Relaxed surfaces of Sr2MoO4 (I4/mmm)

Miller indices refer to the conventional cell with roughly a = 3.9 Å, c = 13.0 Å. A slab's termination, or an adsorbate's site, needn't be the most stable one. Unless it was free, the lattice is the bulk crystal's, which may come from another functional.

A (001) slab with OH added as an adsorbate (1 H, 8 Mo, 33 O and 16 Sr atoms), relaxed in RPBE with the first 36 atoms held:
58
Lattice="7.9173 0 0 0 8.019 0 0 0 26.1667" pbc="T T F"
O 0 0 6.465
O 3.959 0 6.465
O 0 4.01 6.465
O 3.959 4.01 6.465
Sr 1.979 2.004 6.673
Sr 5.938 2.004 6.673
Sr 1.979 6.013 6.673
Sr 5.938 6.013 6.673
Mo 0 0 8.545
Mo 3.959 0 8.545
O 0 2.005 8.545
O 3.959 2.005 8.545
Mo 0 4.009 8.545
Mo 3.959 4.009 8.545
O 0 6.014 8.545
O 3.959 6.014 8.545
O 1.979 0 8.554
O 5.938 0 8.554
O 1.979 4.009 8.554
O 5.938 4.009 8.554
Sr 1.979 2.004 10.519
Sr 5.938 2.004 10.519
Sr 1.979 6.013 10.519
Sr 5.938 6.013 10.519
O 0 4.008 10.69
O 3.959 4.008 10.69
O 0 8.018 10.69
O 3.959 8.018 10.69
O 1.979 2 12.977
O 5.938 2 12.977
O 1.979 6.009 12.977
O 5.938 6.009 12.977
Sr 0 4.004 13.148
Sr 3.959 4.004 13.148
Sr 0 8.014 13.148
Sr 3.959 8.014 13.148
O 3.954 1.952 15.035
O 3.959 6.055 15.038
O 5.98 8.01 14.951
Mo 1.989 2.019 15.104
Mo 5.935 1.989 15.092
O 7.913 2.019 15.095
O 1.994 4.006 15.098
O 0.002 5.989 15.089
Mo 1.995 5.997 15.098
Mo 5.939 6.013 15.088
O 1.954 8.018 15.058
O 5.909 4.002 15.188
Sr 3.894 8.011 16.96
Sr 7.881 8.013 16.966
O 5.833 1.745 17.081
O 5.867 6.235 17.077
O 1.948 1.917 17.154
O 1.957 6.115 17.155
Sr 0.545 4.035 17.312
Sr 4.827 4.007 17.53
O 6.728 4.024 19.077
H 6.771 3.347 19.769

A (001) slab with N added as an adsorbate (8 Mo, 1 N, 32 O and 16 Sr atoms, net moment 0.9 μB), relaxed in RPBE with the first 36 atoms held:
57
Lattice="7.9173 0 0 0 8.019 0 0 0 26.1667" pbc="T T F"
O 0 0 6.465
O 3.959 0 6.465
O 0 4.01 6.465
O 3.959 4.01 6.465
Sr 1.979 2.004 6.673
Sr 5.938 2.004 6.673
Sr 1.979 6.013 6.673
Sr 5.938 6.013 6.673
Mo 0 0 8.545
Mo 3.959 0 8.545
O 0 2.005 8.545
O 3.959 2.005 8.545
Mo 0 4.009 8.545
Mo 3.959 4.009 8.545
O 0 6.014 8.545
O 3.959 6.014 8.545
O 1.979 0 8.554
O 5.938 0 8.554
O 1.979 4.009 8.554
O 5.938 4.009 8.554
Sr 1.979 2.004 10.519
Sr 5.938 2.004 10.519
Sr 1.979 6.013 10.519
Sr 5.938 6.013 10.519
O 0 4.008 10.69
O 3.959 4.008 10.69
O 0 8.018 10.69
O 3.959 8.018 10.69
O 1.979 2 12.977
O 5.938 2 12.977
O 1.979 6.009 12.977
O 5.938 6.009 12.977
Sr 0 4.004 13.148
Sr 3.959 4.004 13.148
Sr 0 8.014 13.148
Sr 3.959 8.014 13.148
O 2.091 4 15.04
O 7.898 5.892 15.044
O 1.852 0.003 15.061
O 6.028 0.003 15.094
O 3.957 1.891 15.094
Mo 1.979 2.001 15.101
Mo 5.92 2.003 15.089
O 7.902 2.113 15.097
O 5.818 4.007 15.131
Mo 5.928 6.016 15.113
Mo 1.962 6.008 15.203
O 3.965 6.115 15.182
Sr 7.842 0.063 16.978
Sr 3.955 3.951 17.045
Sr 7.77 3.995 16.985
O 1.977 2.028 17.127
N 1.927 5.999 17.108
Sr 4.079 7.995 17.073
O 5.937 1.996 17.215
O 6.109 6.062 17.161
O 2.857 6.003 18.15

A (001) slab with N added as an adsorbate (8 Mo, 1 N, 32 O and 16 Sr atoms, net moment 1.1 μB), relaxed in RPBE with the first 36 atoms held:
57
Lattice="7.9173 0 0 0 8.019 0 0 0 26.1667" pbc="T T F"
O 0 0 6.465
O 3.959 0 6.465
O 0 4.01 6.465
O 3.959 4.01 6.465
Sr 1.979 2.004 6.673
Sr 5.938 2.004 6.673
Sr 1.979 6.013 6.673
Sr 5.938 6.013 6.673
Mo 0 0 8.545
Mo 3.959 0 8.545
O 0 2.005 8.545
O 3.959 2.005 8.545
Mo 0 4.009 8.545
Mo 3.959 4.009 8.545
O 0 6.014 8.545
O 3.959 6.014 8.545
O 1.979 0 8.554
O 5.938 0 8.554
O 1.979 4.009 8.554
O 5.938 4.009 8.554
Sr 1.979 2.004 10.519
Sr 5.938 2.004 10.519
Sr 1.979 6.013 10.519
Sr 5.938 6.013 10.519
O 0 4.008 10.69
O 3.959 4.008 10.69
O 0 8.018 10.69
O 3.959 8.018 10.69
O 1.979 2 12.977
O 5.938 2 12.977
O 1.979 6.009 12.977
O 5.938 6.009 12.977
Sr 0 4.004 13.148
Sr 3.959 4.004 13.148
Sr 0 8.014 13.148
Sr 3.959 8.014 13.148
O 3.978 1.994 15.053
Mo 5.938 1.993 15.108
O 7.898 1.994 15.053
O 1.979 4.02 15.082
O 5.938 4.009 15.101
O -0.001 6.015 15.103
Mo 1.979 6.012 15.113
O 3.959 6.015 15.103
Mo 5.938 6.022 15.096
O 5.938 8.013 15.092
Mo 1.979 2.005 15.209
O 1.979 8.003 15.19
Sr 3.972 4.094 16.99
Sr 7.904 4.094 16.99
O 5.938 2.005 17.106
N 1.979 2.158 17.15
Sr 0.017 7.954 17.07
Sr 3.942 7.954 17.07
O 1.979 5.883 17.153
O 5.938 6.001 17.203
O 1.979 1.087 18.113

A (001) slab (8 Mo, 32 O and 16 Sr atoms, net moment 2.9 μB), relaxed in RPBE with the first 36 atoms held:
56
Lattice="7.9173 0 0 0 8.019 0 0 0 26.1667" pbc="T T F"
O 0 0 6.465
O 3.959 0 6.465
O 0 4.01 6.465
O 3.959 4.01 6.465
Sr 1.979 2.004 6.673
Sr 5.938 2.004 6.673
Sr 1.979 6.013 6.673
Sr 5.938 6.013 6.673
Mo 0 0 8.545
Mo 3.959 0 8.545
O 0 2.005 8.545
O 3.959 2.005 8.545
Mo 0 4.009 8.545
Mo 3.959 4.009 8.545
O 0 6.014 8.545
O 3.959 6.014 8.545
O 1.979 0 8.554
O 5.938 0 8.554
O 1.979 4.009 8.554
O 5.938 4.009 8.554
Sr 1.979 2.004 10.519
Sr 5.938 2.004 10.519
Sr 1.979 6.013 10.519
Sr 5.938 6.013 10.519
O 0 4.008 10.69
O 3.959 4.008 10.69
O 0 8.018 10.69
O 3.959 8.018 10.69
O 1.979 2 12.977
O 5.938 2 12.977
O 1.979 6.009 12.977
O 5.938 6.009 12.977
Sr 0 4.004 13.148
Sr 3.959 4.004 13.148
Sr 0 8.014 13.148
Sr 3.959 8.014 13.148
O 0.001 1.999 15.115
Mo 1.979 2 15.108
O 3.958 1.999 15.115
Mo 5.938 1.999 15.119
O 1.979 4.005 15.123
O 5.938 4.001 15.106
O 0.005 6.009 15.108
Mo 1.979 6.008 15.117
O 3.953 6.009 15.108
Mo 5.938 6.009 15.127
O 1.979 8.013 15.113
O 5.938 8.018 15.116
Sr 0.042 0.021 16.985
Sr 3.917 0.021 16.985
Sr 0.027 3.973 16.987
Sr 3.932 3.973 16.987
O 1.979 1.991 17.227
O 5.938 2.014 17.192
O 1.979 6.021 17.198
O 5.938 5.999 17.162

A (110) slab (8 Mo, 32 O and 16 Sr atoms), relaxed in r2SCAN with the first 24 atoms held:
56
Lattice="6.9867 0 0 -2.5559 10.2066 0 0 0 26.5242" pbc="T T F"
Sr 5.271 0.81 11.871
O 3.047 1.775 11.872
Mo 1.132 2.607 11.872
O -0.784 3.438 11.872
Sr 3.979 4.403 11.872
Sr 0.5 5.913 11.871
O 5.263 6.879 11.872
Mo 3.347 7.71 11.872
O 1.432 8.541 11.872
Sr -0.792 9.507 11.872
O 0.59 1.358 13.262
O 1.698 3.91 13.262
O 2.805 6.462 13.262
O 3.913 9.013 13.262
Mo 0.048 0.11 14.653
O 5.12 0.941 14.653
Sr 2.896 1.907 14.653
Sr -0.584 3.417 14.652
O 4.179 4.382 14.653
Mo 2.264 5.213 14.653
O 0.348 6.045 14.653
Sr 5.111 7.01 14.653
Sr 1.631 8.52 14.652
O -0.592 9.485 14.653
O 0.662 1.524 7.868
O 2.877 6.627 7.868
Mo 0.097 0.222 8.972
Mo 2.312 5.325 8.972
O 5.136 0.798 9.194
Sr 2.911 1.89 9.203
Sr -0.606 3.417 9.203
O 4.063 4.296 9.195
O 0.365 5.901 9.194
Sr 5.126 6.993 9.203
Sr 1.609 8.52 9.203
O -0.708 9.4 9.195
O 1.633 3.76 10.367
O 3.848 8.863 10.367
O 0.509 1.173 10.608
O 2.725 6.276 10.608
O 1.649 3.798 15.896
O 3.864 8.901 15.896
O 0.566 1.304 16.189
O 2.782 6.408 16.189
Sr 5.313 0.943 17.327
O 3.004 1.86 17.339
O -0.692 3.465 17.338
Sr 4.048 4.525 17.327
Sr 0.542 6.047 17.327
O 5.219 6.963 17.339
O 1.523 8.568 17.338
Sr -0.724 9.628 17.327
Mo 1.234 2.843 17.552
Mo 3.45 7.946 17.551
O 1.808 4.165 18.639
O 4.023 9.268 18.639

A (101) slab (8 Mo, 32 O and 16 Sr atoms), relaxed in r2SCAN:
56
Lattice="3.8912 0 0 0 13.4207 0 0 0 30.5901" pbc="T T F"
O 0 1.56 7.924
Sr 1.946 0.127 8.531
Sr 0 6.701 8.585
O 0 4.406 9.273
O 1.946 11.234 9.305
O 0 9.161 9.44
Mo 0 2.498 9.504
Mo 1.946 9.292 9.547
O 1.946 2.436 9.635
O 1.946 7.089 10.016
O 0 0.464 10.329
Sr 1.946 4.743 11.007
Sr 0 11.543 10.991
O 0 2.915 11.497
O 1.946 9.507 11.485
Sr 1.946 1.175 12.049
Sr 0 7.877 12.092
O 0 5.539 12.756
O 1.946 12.233 12.779
Mo 0 3.528 13.412
O 1.946 3.542 13.415
O 0 10.229 13.369
Mo 1.946 10.235 13.385
O 0 1.557 14.046
O 1.946 8.233 14.006
Sr 1.946 5.929 14.742
Sr 0 12.65 14.722
O 0 4.145 15.308
O 1.946 10.813 15.276
Sr 0 9.029 15.842
Sr 1.946 2.308 15.862
O 1.946 13.401 16.538
O 0 6.725 16.578
Mo 0 4.723 17.199
O 1.946 4.729 17.215
O 0 11.416 17.17
Mo 1.946 11.43 17.173
O 0 2.725 17.805
O 1.946 9.419 17.828
Sr 0 0.362 18.535
Sr 1.946 7.081 18.493
O 0 5.451 19.099
O 1.946 12.043 19.087
Sr 1.946 3.415 19.593
Sr 0 10.215 19.577
O 1.946 1.074 20.255
O 0 7.869 20.568
O 0 12.522 20.949
Mo 0 5.666 21.037
O 1.946 5.797 21.144
Mo 1.946 12.46 21.08
O 0 3.724 21.279
O 1.946 10.552 21.312
Sr 1.946 8.257 21.999
Sr 0 1.41 22.054
O 1.946 13.398 22.66

A (101) slab (4 Mo, 16 O and 8 Sr atoms, net moment 1.7 μB), relaxed in r2SCAN with the first 12 atoms held:
28
Lattice="3.8912 0 0 -1.9456 6.7104 0 0 0 30.0284" pbc="T T F"
Sr 1.946 1.134 12.059
O 0 5.53 12.778
Mo 0 3.535 13.396
O 1.946 3.535 13.396
O 0 1.541 14.015
Sr 1.946 5.936 14.733
O 0 4.124 15.295
Sr 1.946 2.313 15.857
O 0 6.708 16.575
Mo 0 4.714 17.194
O 1.946 4.714 17.194
O 0 2.719 17.812
O 0 1.563 7.936
Sr 1.946 0.121 8.558
O 0 4.418 9.244
Mo 0 2.528 9.498
O 1.946 2.45 9.626
O 0 0.426 10.316
Sr 1.946 4.777 11.006
O 0 2.917 11.477
Sr 0 0.37 18.489
O 0 5.445 19.083
Sr 1.946 3.477 19.618
O 1.946 1.155 20.556
Mo 0 5.726 21.037
O 1.946 5.832 21.125
O 0 3.755 21.255
Sr 0 1.549 22.028

A (112) slab (10 Mo, 40 O and 20 Sr atoms), relaxed in r2SCAN with the first 24 atoms held:
70
Lattice="8.8937 0 0 -2.0079 8.7402 0 0 0 28.1564" pbc="T T F"
O 3.171 1.197 11.971
Sr 5.03 3.273 12.047
O 6.613 5.567 11.971
Sr -0.421 7.643 12.047
Mo 4.675 0.011 12.803
Mo -0.776 4.382 12.803
Sr 7.764 1.12 13.558
O 0.729 3.196 13.634
Sr 2.313 5.49 13.558
O 4.172 7.567 13.634
O 5.12 1.47 14.078
O 6.841 3.655 14.078
O -0.331 5.84 14.078
O 1.39 8.025 14.078
O 4.06 4.114 14.523
O -1.391 8.484 14.523
Sr 2.476 1.82 14.599
Sr 5.919 6.19 14.599
Mo 5.564 2.929 15.354
Mo 0.114 7.299 15.354
Sr -0.241 4.037 16.109
Sr 3.202 8.407 16.109
O 7.069 1.744 16.185
O 1.618 6.114 16.185
O 2.326 1.135 7.798
Mo 1.335 2.596 8.137
Sr 4.286 4.549 8.589
Sr -1.74 8.108 8.558
O -0.372 2.28 8.813
O 1.523 4.347 8.766
O 6.008 6.069 8.889
O 6.749 0.174 8.954
O 2.999 6.661 9.004
Sr 4.15 0.282 9.396
O 5.726 2.761 9.611
Sr 7.706 4.7 9.606
O 0.204 7.001 9.626
Mo 7.153 1.474 10.145
Mo 1.806 5.901 10.158
Sr 4.861 6.976 10.946
O 8.69 0.331 10.979
O 3.279 4.697 11.005
Sr 1.4 2.612 11.244
O 5.933 0.744 11.498
O 7.707 2.872 11.52
O 0.555 5.043 11.505
O 2.186 7.284 11.525
O 2.533 0.068 16.636
O 6.045 4.396 16.631
O 4.306 2.196 16.658
O -1.217 6.637 16.651
Sr -0.054 0.328 16.913
O 1.55 2.609 17.177
Sr 3.371 4.705 17.211
O 4.953 6.984 17.151
Mo 3.087 1.467 18.012
Mo 6.426 5.779 17.999
O 4.513 0.18 18.546
O -0.866 4.68 18.53
Sr 0.526 6.981 18.55
Sr 6.09 2.659 18.761
O 3.491 2.767 19.202
O 5.233 5.02 19.153
O 1.718 0.661 19.343
O 2.224 5.612 19.267
O 6.709 7.333 19.39
Sr 1.078 3.573 19.598
Sr 3.946 7.132 19.567
Mo 0.012 0.344 20.02
O 7.914 1.806 20.358

A (301) slab (8 Mo, 32 O and 16 Sr atoms, net moment 1.8 μB), relaxed in r2SCAN with the first 21 atoms held:
56
Lattice="3.8912 0 0 -1.9456 19.329 0 0 0 25.7516" pbc="T T F"
Mo 0 11.933 10.996
O 1.946 11.933 10.996
O 0 14.01 11.211
Sr 0 16.421 11.46
O 1.946 18.308 11.655
Sr 1.946 0.865 11.85
O 1.946 3.277 12.099
O 0 5.354 12.314
Mo 1.946 5.354 12.314
O 1.946 7.43 12.529
Sr 1.946 9.842 12.778
O 0 11.728 12.973
Sr 1.946 13.615 13.169
O 1.946 16.026 13.418
O 0 18.103 13.633
Mo 1.946 18.103 13.633
O 0 0.851 13.848
Sr 0 3.263 14.097
O 1.946 5.149 14.292
Sr 0 7.036 14.487
O 0 9.447 14.736
O 1.946 18.981 7.881
Sr 1.946 1.23 8.21
O 0 5.736 8.312
O 1.946 3.662 8.431
Mo 1.946 5.719 8.448
O 1.946 7.772 8.813
Sr 1.946 10.178 9.037
O 0 12.186 8.954
Sr 1.946 13.941 9.404
Mo 1.946 18.359 9.602
O 1.946 16.433 9.696
O 0 18.444 9.718
O 0 1.188 10.018
Sr 0 3.648 10.133
O 1.946 5.553 10.346
Sr 0 7.421 10.476
O 0 9.857 10.73
Mo 0 11.523 14.983
O 1.946 11.532 14.956
O 0 13.597 15.226
Sr 0 16.017 15.459
O 1.946 17.873 15.61
Sr 1.946 0.414 15.831
O 1.946 2.92 16.182
O 1.946 7.114 16.22
Mo 1.946 5.14 16.285
O 0 5.029 16.384
Sr 1.946 9.492 16.54
Sr 1.946 13.252 16.931
O 0 11.295 17.009
O 1.946 15.649 17.15
O 0 0.425 17.509
Mo 1.946 17.67 17.506
O 0 17.668 17.64
Sr 0 2.754 17.723
